Relaxed structures from a DFT study of the 180° domain wall on (100) in tetragonal PbTiO3

They can include metastable forms and reference structures, such as a clean host or a free molecule. Learned potentials proposed many of the starting structures, and made any amorphous part.

The unit cell (3 O, 1 Pb and 1 Ti atoms), relaxed in r2SCAN+rVV10:
5
Lattice="3.9137 0 0 0 3.9137 0 0 0 4.1146" pbc="T T T"
Pb 0 0 0.248
O 1.957 0 1.827
O 0 1.957 1.827
Ti 1.957 1.957 2.142
O 1.957 1.957 3.913

The unit cell (3 O, 1 Pb and 1 Ti atoms), relaxed in r2SCAN:
5
Lattice="3.8804 0 0 0 3.8804 0 0 0 4.3514" pbc="T T T"
Pb 0 0 0.348
O 1.94 0 1.903
O 0 1.94 1.903
Ti 1.94 1.94 2.316
O 1.94 1.94 4.061
